Relaxed structures from a DFT study of an O vacancy near the interface of Si4O5N2 on Si(001)

They can include metastable forms and reference structures, such as a clean host or a free molecule. Learned potentials proposed many of the starting structures, and made any amorphous part.

A periodic cell (H6N22O53Si154, charge +2), relaxed in HSE06:
235
Lattice="11.5491 0 0 0 11.5491 0 -0.5436 -0.5228 28.8671" pbc="T T T"
O 10.956 7.227 0.312
O 3.501 11.276 0.282
Si 2.261 3.511 0.601
Si 9.314 3.912 0.596
O 5.266 6.013 0.609
Si 1.908 11.156 0.602
Si 5.107 11.231 0.641
Si 4.662 7.509 0.676
Si 5.277 3.297 0.831
Si 9.396 0.014 0.904
Si 9.469 7.439 1.05
Si 2.349 7.467 1.01
Si 1.72 1.627 1.931
O 5.608 8.054 1.882
Si 1.825 5.434 2.026
Si 5.475 1.464 2.142
Si 9.374 1.991 2.066
Si 5.499 5.227 2.073
Si 9.412 9.516 2.116
Si 1.751 9.408 2.154
Si 9.351 5.533 2.291
Si 5.535 9.64 2.327
Si 7.436 1.782 3.447
Si 11.377 1.807 3.371
Si 11.422 5.542 3.414
Si 3.552 1.64 3.48
Si 3.648 5.526 3.51
Si 7.369 5.601 3.486
Si 11.362 9.484 3.467
Si 3.582 9.567 3.627
Si 7.52 9.632 3.551
Si 3.632 3.604 4.842
Si 11.377 3.675 4.829
Si 3.645 7.521 4.817
Si 11.349 7.502 4.773
Si 7.462 7.581 4.791
Si 11.351 11.439 4.781
Si 7.546 -0.053 4.913
Si 7.432 3.691 4.853
Si 3.59 11.424 4.982
Si 9.415 7.528 6.142
Si 9.477 -0.113 6.217
Si 5.537 3.648 6.233
Si 1.726 3.665 6.223
Si 9.417 3.679 6.17
Si 1.714 7.536 6.169
Si 5.56 7.557 6.19
Si 1.656 11.428 6.246
Si 5.579 11.417 6.228
Si 5.569 5.619 7.549
Si 9.424 5.618 7.536
Si 1.691 9.469 7.529
Si 9.44 9.468 7.52
Si 1.706 1.772 7.609
Si 5.581 1.751 7.609
Si 9.452 1.786 7.588
Si 1.72 5.622 7.558
Si 5.573 9.476 7.559
Si 3.648 1.748 8.938
Si 7.515 1.747 8.934
Si 3.652 5.635 8.93
Si 7.501 5.62 8.909
Si 11.346 5.626 8.928
Si 3.618 9.493 8.883
Si 7.516 9.486 8.896
Si 11.351 9.482 8.909
Si 11.36 1.774 8.97
Si -0.179 -0.167 10.318
Si 3.641 -0.172 10.295
Si 7.513 -0.168 10.314
Si -0.178 3.695 10.297
Si 3.664 3.677 10.267
Si 7.507 3.68 10.256
Si -0.178 7.583 10.272
Si 3.635 7.598 10.264
Si 7.514 7.571 10.257
Si 9.425 3.646 11.604
Si 1.761 3.66 11.645
Si 5.591 3.684 11.62
Si 9.449 7.604 11.612
Si 5.574 7.659 11.598
Si 1.753 -0.172 11.699
Si 5.558 -0.163 11.659
Si 9.447 -0.158 11.678
Si 1.732 7.565 11.667
Si 9.478 5.616 12.83
Si 5.537 5.695 12.835
Si 5.565 1.757 13.011
Si 9.441 1.762 13.045
Si 1.755 5.591 12.965
Si 1.746 1.758 13.062
Si 1.798 9.465 13.092
Si 5.616 9.521 13.105
Si 9.445 9.49 13.066
Si 7.515 5.779 14.03
Si -0.215 5.447 14.241
Si 3.701 5.676 14.3
Si -0.184 1.718 14.433
Si 7.485 1.724 14.375
Si 3.679 1.811 14.433
Si -0.16 9.428 14.403
Si 3.718 9.459 14.526
Si 7.559 9.625 14.51
Si 7.337 3.863 15.274
Si -0.113 7.369 15.526
Si 7.536 7.547 15.582
Si 3.626 3.811 15.732
Si -0.175 -0.218 15.81
Si 3.749 -0.1 15.816
Si -0.257 3.625 15.822
Si 3.752 7.471 15.865
Si 7.641 -0.014 16.053
Si 9.076 3.862 16.735
Si 5.634 4.449 16.786
Si 9.497 7.082 16.76
Si 5.796 6.797 16.948
Si 1.706 6.88 16.918
Si 1.762 0.175 17.025
H 1.745 1.674 17.05
Si 1.718 4.371 17.041
Si 5.604 -0.04 17.302
N 9.293 5.429 17.413
Si 9.707 -0.025 17.49
O 8.319 2.759 17.768
O 1.416 7.839 18.238
O 5.391 10.115 18.206
O 6.049 3.95 18.33
N 5.687 1.339 18.43
N 9.798 7.632 18.406
O 1.989 3.704 18.533
O 6.307 6.976 18.512
O 9.543 10.233 18.462
O 10.245 1.11 18.589
Si 6.919 2.608 18.594
Si 9.727 6.013 18.928
Si 1.873 -0.064 19.364
O 11.16 5.444 19.442
Si 9.441 8.94 19.413
Si 4.467 9.944 19.548
N 3.59 -0.108 19.611
O 3.462 8.666 19.58
Si 1.858 8.378 19.683
Si 4.574 1.31 19.777
Si 7.171 7.097 19.871
N 1.074 1.478 19.959
Si 1.965 3.012 19.995
N 7.848 8.688 19.999
Si 10.9 1.305 20.071
O 7.417 2.367 20.112
N 8.53 5.953 20.137
N 1.235 9.981 20.099
N 3.516 2.508 20.554
Si 0.54 5.678 20.737
O 1.406 7.087 20.675
O 7.606 -0.259 20.778
O 10.417 9.015 20.771
O 5.466 9.72 20.804
O 10.68 -0.009 20.983
O 10.183 2.484 20.953
O 1.389 4.285 20.951
H 6.217 6.864 20.961
Si 7.069 9.787 21.034
Si 7.066 1.213 21.213
Si -0.055 10.172 21.223
N 5.395 1.15 21.333
Si 9.038 5.677 21.721
N 10.842 5.784 22.011
H 2.936 0.497 22.088
Si 3.906 1.596 22.052
Si 9.26 2.675 22.284
O 8.708 4.205 22.302
O 7.992 1.688 22.459
O 8.229 6.745 22.621
O 7.414 9.338 22.57
O 0.539 10.284 22.76
Si 7.34 7.912 23.311
O 5.761 7.507 23.376
O 3.977 2.048 23.62
O 10.14 2.499 23.632
Si -0.418 5.583 23.625
H 1.783 4.946 23.745
Si 0.958 10.899 24.227
H 7.275 4.591 24.308
N 1.015 5.223 24.347
O 3.317 8.153 24.327
O 2.44 0.03 24.394
O 9.914 5.883 24.551
O -0.053 0.535 24.674
Si 4.814 7.583 24.682
Si 3.588 1.076 24.898
N 7.98 7.921 24.91
Si 10.463 1.723 25.015
N 7.311 5.107 25.176
O 4.742 6.086 25.346
N 0.909 9.553 25.318
O 4.887 0.244 25.417
Si 8.534 6.307 25.354
Si 2.271 8.522 25.531
O 9.203 1.083 25.81
N 5.486 8.671 25.83
O 11.007 2.892 25.979
Si 1.423 5.539 26.039
Si 7.161 8.944 26.045
O 3.128 2.04 26.111
O 1.862 7.068 26.099
N 7.35 10.659 26.054
Si 5.886 5.225 26.154
O 10.051 10.203 26.278
O 2.601 4.554 26.476
Si 8.863 -0.304 26.559
Si 5.934 -0.043 26.634
O 3.057 9.302 26.696
Si -0.085 9.579 26.745
N 5.213 3.762 26.785
Si 3.522 3.34 27.024
N 0.049 5.307 27.03
N 9.03 6.368 26.965
O -0.363 8.044 27.112
Si 4.565 9.087 27.207
O 6.468 1.347 27.263
Si -0.35 3.66 27.382
O 6.437 6.11 27.407
Si 10.601 6.613 27.565
O 7.536 8.493 27.569
Si 6.151 2.81 27.914
N 5.222 10.53 27.889
Si 7.729 6.912 27.955
O 0.849 2.88 28.094
O 0.501 10.383 28.062
O 8.869 -0.178 28.211
O 4.497 7.885 28.264
O 7.546 3.465 28.392
O 10.019 3.585 28.457
H 1.362 7.074 28.481
N 3.284 2.99 28.723

A periodic cell (H6N22O53Si154, charge +1, net moment 1 μB), relaxed in HSE06:
235
Lattice="11.5491 0 0 0 11.5491 0 -0.5436 -0.5228 28.8671" pbc="T T T"
O 10.928 7.285 0.176
O 3.231 11.339 0.29
O 0.322 11.417 0.278
Si 10.236 11.533 0.52
Si 9.275 3.857 0.618
O 5.16 6.038 0.605
Si 4.571 7.543 0.648
Si 4.87 11.255 0.591
Si 2.21 3.575 0.679
Si 5.204 3.311 0.856
Si 9.479 7.486 1.002
Si 2.269 7.585 1.004
Si 1.779 11.376 1.095
O 5.556 8.103 1.813
Si 9.538 1.836 1.891
Si 9.524 9.631 1.94
Si 1.787 5.537 2.038
Si 5.46 1.452 2.12
Si 5.464 5.265 2.061
Si 1.818 1.836 2.238
Si 9.349 5.56 2.239
Si 1.774 9.436 2.34
Si 5.496 9.688 2.267
Si 7.546 1.73 3.287
Si 11.35 1.886 3.446
Si 7.373 5.629 3.443
Si 11.386 5.577 3.43
Si 7.586 9.676 3.374
Si 3.636 5.578 3.518
Si 11.309 9.479 3.499
Si 3.683 1.729 3.628
Si 3.647 9.579 3.711
Si 7.477 3.663 4.746
Si 7.479 7.639 4.708
Si 7.567 -0.061 4.827
Si 11.335 7.522 4.804
Si 11.356 11.459 4.788
Si 3.689 3.694 4.915
Si 11.369 3.731 4.877
Si 3.678 7.536 4.869
Si 3.626 11.45 5.044
Si 9.392 7.547 6.135
Si 9.468 -0.101 6.193
Si 1.741 3.697 6.243
Si 5.628 3.681 6.223
Si 9.4 3.709 6.169
Si 1.717 7.549 6.182
Si 5.621 7.574 6.183
Si 5.642 11.427 6.22
Si 1.659 -0.108 6.256
Si 5.636 5.64 7.549
Si 9.409 5.641 7.539
Si 1.702 9.482 7.538
Si 9.439 9.485 7.512
Si 1.718 1.788 7.611
Si 5.618 1.769 7.591
Si 9.448 1.797 7.571
Si 1.738 5.643 7.577
Si 5.608 9.489 7.558
Si 3.674 1.756 8.918
Si 7.531 1.759 8.941
Si 3.692 5.643 8.915
Si 7.525 5.637 8.945
Si 11.347 5.637 8.923
Si 3.642 9.499 8.874
Si 7.534 9.492 8.909
Si 11.352 9.488 8.906
Si 11.36 1.781 8.957
Si -0.174 -0.16 10.312
Si 3.659 -0.165 10.283
Si 7.526 -0.16 10.319
Si -0.175 3.698 10.29
Si 3.685 3.682 10.252
Si 7.522 3.684 10.269
Si -0.173 7.588 10.273
Si 3.66 7.6 10.257
Si 7.532 7.585 10.279
Si 9.438 3.642 11.613
Si 1.776 3.659 11.627
Si 5.6 3.682 11.62
Si 9.464 7.603 11.628
Si 5.586 7.659 11.608
Si 1.766 -0.172 11.685
Si 5.568 -0.164 11.659
Si 9.458 -0.159 11.682
Si 1.75 7.559 11.655
Si 9.489 5.609 12.841
Si 5.544 5.689 12.839
Si 5.573 1.756 13.008
Si 1.764 5.583 12.957
Si 1.757 1.756 13.051
Si 9.449 1.757 13.053
Si 1.813 9.461 13.078
Si 5.622 9.519 13.109
Si 9.457 9.488 13.073
Si 7.52 5.758 14.037
Si -0.201 5.433 14.246
Si 3.705 5.66 14.301
Si -0.172 1.708 14.429
Si 7.486 1.716 14.379
Si 3.688 1.801 14.428
Si -0.141 9.412 14.396
Si 3.724 9.448 14.527
Si 7.564 9.613 14.511
Si 7.342 3.847 15.293
Si -0.101 7.355 15.528
Si 7.533 7.53 15.58
Si 3.632 3.792 15.734
Si -0.163 -0.236 15.795
Si 3.76 -0.109 15.815
Si -0.252 3.606 15.828
Si 3.747 7.454 15.865
Si 7.629 -0.027 16.052
Si 9.498 7.069 16.746
Si 9.082 3.85 16.754
Si 5.635 4.42 16.806
Si 1.71 6.837 16.926
Si 5.789 6.773 16.941
Si 1.771 0.175 17.01
H 1.749 1.673 17.034
Si 1.726 4.341 17.046
Si 5.596 -0.071 17.328
Si 9.698 -0.028 17.449
N 9.311 5.422 17.415
O 8.317 2.763 17.804
O 5.348 10.078 18.218
O 1.422 7.737 18.279
O 6.037 3.912 18.356
N 9.788 7.641 18.384
O 9.502 10.25 18.444
O 10.254 1.138 18.511
N 5.697 1.297 18.474
O 2.005 3.685 18.542
O 6.283 6.96 18.507
Si 6.922 2.58 18.629
Si 9.733 6.025 18.929
Si 1.87 -0.089 19.34
Si 9.398 8.945 19.381
O 11.147 5.452 19.474
N 3.579 -0.136 19.643
O 3.421 8.629 19.639
Si 4.433 9.903 19.572
Si 1.812 8.317 19.721
Si 4.579 1.274 19.819
N 1.069 1.456 19.94
Si 7.152 7.088 19.861
Si 10.894 1.315 20
Si 1.966 2.989 20.003
N 7.811 8.686 19.977
N 1.189 9.953 20.021
O 7.442 2.318 20.147
N 8.521 5.973 20.118
N 3.511 2.475 20.574
O 1.31 7.059 20.748
O 10.37 9.015 20.737
O 7.59 -0.301 20.829
Si 0.469 5.612 20.829
O 5.438 9.699 20.821
O 10.594 -0.013 20.853
O 10.207 2.502 20.918
H 6.199 6.854 20.95
O 1.374 4.236 20.967
Si 7.04 9.745 21.056
Si -0.108 10.191 21.119
Si 7.086 1.174 21.264
N 5.409 1.158 21.387
Si 8.992 5.646 21.707
H 2.978 0.449 22.113
Si 3.898 1.588 22.085
N 10.741 5.486 22.067
Si 9.224 2.746 22.18
O 8.48 4.17 22.174
O 8.107 1.625 22.477
O 8.187 6.712 22.606
O 7.368 9.275 22.583
O 0.531 10.412 22.598
Si 7.272 7.841 23.315
O 5.694 7.435 23.351
O 3.889 2.086 23.637
O 10.203 2.93 23.599
H 1.582 4.498 23.743
Si 10.851 4.84 23.654
Si 0.908 10.948 24.093
O 3.256 8.113 24.225
H 7.059 4.491 24.304
N 0.824 4.788 24.35
O 2.367 0.047 24.409
O -0.108 0.659 24.395
O 9.715 5.521 24.529
Si 4.725 7.539 24.646
Si 3.507 1.105 24.918
Si 10.43 1.782 24.928
N 7.871 7.814 24.92
N 0.793 9.476 24.989
N 7.135 5.017 25.162
O 4.624 6.062 25.349
Si 8.411 6.147 25.325
O 4.816 0.281 25.391
Si 2.124 8.454 25.363
Si 10.786 8.839 25.422
O 9.102 1.059 25.486
O 9.828 10.119 25.667
O 1.629 6.974 25.782
N 5.365 8.65 25.79
Si 1.29 5.417 25.914
O 10.958 2.78 26.045
Si 7.044 8.894 26.032
N 7.22 10.625 26.025
O 3.016 2.047 26.131
Si 5.752 5.194 26.172
Si 8.808 -0.35 26.298
O 2.523 4.568 26.501
Si 5.824 -0.066 26.635
O 2.861 9.204 26.581
N 5.116 3.726 26.809
O 10.952 7.983 26.797
N 8.898 6.24 26.934
N -0.036 5.25 26.979
Si 3.426 3.343 27.057
Si 4.375 9.071 27.126
O 6.374 1.308 27.288
Si -0.412 3.631 27.42
O 6.327 6.081 27.411
Si 10.487 6.559 27.438
O 7.448 8.443 27.54
N 4.977 10.532 27.825
O 9.097 -0.225 27.89
Si 6.068 2.775 27.943
Si 7.645 6.863 27.944
O 0.745 2.863 28.21
O 4.35 7.875 28.192
O 9.903 3.623 28.408
O 7.462 3.402 28.452
H 1.249 7.246 28.484
N 3.204 3.006 28.754

A periodic cell (H6N22O53Si154), relaxed in HSE06:
235
Lattice="11.5491 0 0 0 11.5491 0 -0.5436 -0.5228 28.8671" pbc="T T T"
O 10.9 7.262 0.133
O 0.407 11.317 0.317
O 3.302 11.282 0.337
Si 10.313 11.354 0.47
Si 9.29 3.788 0.562
O 5.124 6.015 0.598
Si 4.943 11.225 0.623
Si 2.191 3.528 0.659
Si 4.543 7.523 0.667
Si 5.172 3.269 0.818
Si 9.472 7.406 0.996
Si 2.252 7.56 1.053
Si 1.851 11.32 1.136
Si 9.562 1.736 1.793
O 5.549 8.058 1.832
Si 5.457 5.222 2.033
Si 1.79 5.491 2.041
Si 9.56 9.539 1.959
Si 5.477 1.442 2.127
Si 1.846 1.8 2.241
Si 9.383 5.473 2.219
Si 5.537 9.643 2.288
Si 1.817 9.402 2.406
Si 7.583 1.694 3.251
Si 11.35 1.83 3.403
Si 11.398 5.529 3.435
Si 7.389 5.581 3.407
Si 7.622 9.628 3.386
Si 3.647 5.541 3.514
Si 11.334 9.433 3.526
Si 3.703 1.704 3.638
Si 3.697 9.549 3.749
Si 7.497 3.627 4.726
Si 7.501 7.587 4.7
Si 7.584 -0.086 4.814
Si 11.354 7.474 4.816
Si 11.36 11.43 4.786
Si 3.703 3.668 4.921
Si 11.374 3.673 4.86
Si 3.701 7.496 4.88
Si 3.647 11.431 5.061
Si 9.406 7.518 6.138
Si 1.746 3.667 6.236
Si 5.65 3.658 6.216
Si 9.411 3.685 6.162
Si 1.735 7.521 6.188
Si 5.646 7.542 6.185
Si 5.665 11.414 6.225
Si 9.475 11.433 6.194
Si 1.667 11.423 6.255
Si 9.42 5.617 7.54
Si 1.711 9.465 7.536
Si 9.445 9.469 7.51
Si 1.726 1.77 7.614
Si 5.632 1.756 7.596
Si 9.454 1.783 7.573
Si 1.746 5.616 7.576
Si 5.654 5.615 7.552
Si 5.623 9.471 7.553
Si 3.683 1.749 8.921
Si 7.54 1.756 8.948
Si 3.701 5.63 8.913
Si 11.357 5.63 8.925
Si 3.652 9.494 8.87
Si 7.542 9.487 8.913
Si 11.359 9.484 8.904
Si 11.367 1.777 8.96
Si 7.537 5.628 8.951
Si -0.17 -0.161 10.314
Si 3.665 -0.169 10.287
Si 7.529 -0.16 10.324
Si -0.169 3.697 10.293
Si 3.689 3.678 10.258
Si 7.527 3.683 10.277
Si -0.169 7.587 10.273
Si 3.664 7.596 10.252
Si 7.537 7.582 10.283
Si 1.777 3.669 11.636
Si 5.602 3.692 11.625
Si 9.444 3.654 11.616
Si 9.469 7.616 11.631
Si 5.586 7.668 11.61
Si 1.769 -0.163 11.69
Si 5.572 -0.152 11.667
Si 9.462 -0.147 11.686
Si 1.753 7.567 11.655
Si 9.49 5.624 12.842
Si 5.541 5.702 12.844
Si 5.57 1.773 13.017
Si 1.764 5.598 12.965
Si 1.753 1.769 13.06
Si 9.451 1.775 13.055
Si 1.81 9.471 13.083
Si 5.622 9.532 13.115
Si 9.454 9.505 13.079
Si 7.52 5.79 14.033
Si -0.205 5.456 14.253
Si 3.704 5.688 14.311
Si -0.178 1.731 14.441
Si 3.681 1.834 14.436
Si 7.489 1.751 14.38
Si -0.146 9.434 14.403
Si 3.72 9.475 14.532
Si 7.562 9.642 14.522
Si 7.345 3.886 15.292
Si -0.119 7.379 15.536
Si 7.54 7.556 15.584
Si -0.18 -0.214 15.806
Si 3.739 -0.076 15.815
Si -0.254 3.637 15.84
Si 3.62 3.828 15.754
Si 3.752 7.487 15.873
Si 7.621 0.018 16.054
Si 9.08 3.886 16.764
Si 5.634 4.472 16.799
Si 9.489 7.089 16.782
Si 1.701 6.899 16.925
Si 1.75 0.233 17.012
H 1.732 1.733 16.987
Si 5.801 6.82 16.959
Si 1.712 4.401 17.073
Si 5.578 0.008 17.318
N 9.314 5.444 17.448
Si 9.68 -0.007 17.468
O 8.302 2.779 17.774
O 1.402 7.861 18.23
O 5.374 10.167 18.221
O 6.051 3.986 18.346
N 5.641 1.393 18.431
N 9.742 7.67 18.41
O 9.445 10.271 18.449
O 10.251 1.142 18.524
O 6.324 7.001 18.51
Si 6.903 2.63 18.606
O 1.978 3.771 18.574
Si 9.703 6.054 18.979
Si 1.85 0.01 19.346
Si 9.367 8.978 19.412
O 11.129 5.528 19.533
N 3.562 -0.045 19.608
O 3.434 8.727 19.555
Si 4.436 10.003 19.558
Si 1.832 8.426 19.674
Si 4.535 1.38 19.798
N 1.044 1.543 19.946
Si 7.15 7.102 19.907
Si 10.872 1.355 20.027
N 7.793 8.714 20.041
N 1.196 10.041 20.016
O 7.406 2.341 20.105
Si 1.911 3.104 20.055
N 8.504 5.98 20.169
N 3.467 2.566 20.597
O 1.395 7.18 20.694
O 10.38 9.061 20.727
O 5.408 9.77 20.825
O 7.562 -0.261 20.888
O 10.621 0.023 20.895
O 10.145 2.515 20.897
Si 0.46 5.806 20.873
H 6.135 6.876 20.939
O 1.314 4.369 21.002
Si 7.006 9.784 21.105
Si -0.092 10.221 21.138
N 5.36 1.213 21.345
Si 7.042 1.238 21.255
Si 9.068 5.733 21.777
H 2.894 0.517 22.067
Si 3.861 1.619 22.08
N 10.782 6.088 22.097
Si 9.285 2.702 22.28
O 8.762 4.222 22.261
O 7.971 1.756 22.469
O 8.08 6.736 22.573
O 7.272 9.283 22.636
O 0.533 10.341 22.633
Si 7.186 7.827 23.337
O 5.612 7.41 23.373
O 10.199 2.374 23.563
O 3.922 1.999 23.663
H 1.128 4.856 23.719
Si 10.96 6.435 23.818
Si 1.004 10.8 24.14
H 7.058 4.383 24.308
N 0.84 5.602 24.339
O 3.203 7.998 24.349
O 2.509 -0.148 24.37
O 9.644 5.683 24.451
O 0.069 0.466 24.632
Si 4.688 7.458 24.701
Si 3.57 0.972 24.916
Si 10.499 1.58 24.935
N 7.784 7.734 24.942
N 0.84 9.322 25.002
N 7.113 4.915 25.163
Si 10.863 8.543 25.186
Si 8.348 6.088 25.327
O 9.781 9.768 25.348
O 4.916 0.218 25.41
O 4.609 5.967 25.364
Si 2.171 8.42 25.545
O 9.229 0.798 25.563
N 5.33 8.576 25.84
O 10.992 2.69 25.99
Si 1.339 5.524 25.988
N 7.269 10.494 26.038
O 3.033 1.883 26.142
Si 7.006 8.788 26.072
Si 5.733 5.092 26.165
Si 8.93 10.885 26.195
O 1.853 7.024 26.312
O 2.447 4.397 26.351
Si 5.929 -0.123 26.65
O 10.884 7.795 26.633
O 2.906 9.374 26.614
N 5.087 3.624 26.783
Si 3.389 3.239 26.996
N -0.01 5.181 27.014
N 8.836 6.113 26.95
Si 4.389 9.088 27.169
O 6.471 1.256 27.303
Si -0.409 3.542 27.348
O 6.275 5.978 27.423
Si 10.437 6.439 27.406
O 7.403 8.326 27.58
O 9.284 10.881 27.786
Si 6.059 2.708 27.927
N 5.069 10.511 27.871
Si 7.602 6.744 27.962
O 0.693 2.777 28.231
O 4.295 7.893 28.235
O 9.857 3.533 28.294
O 7.406 3.391 28.5
H 1.179 7.282 28.571
N 3.173 2.969 28.716
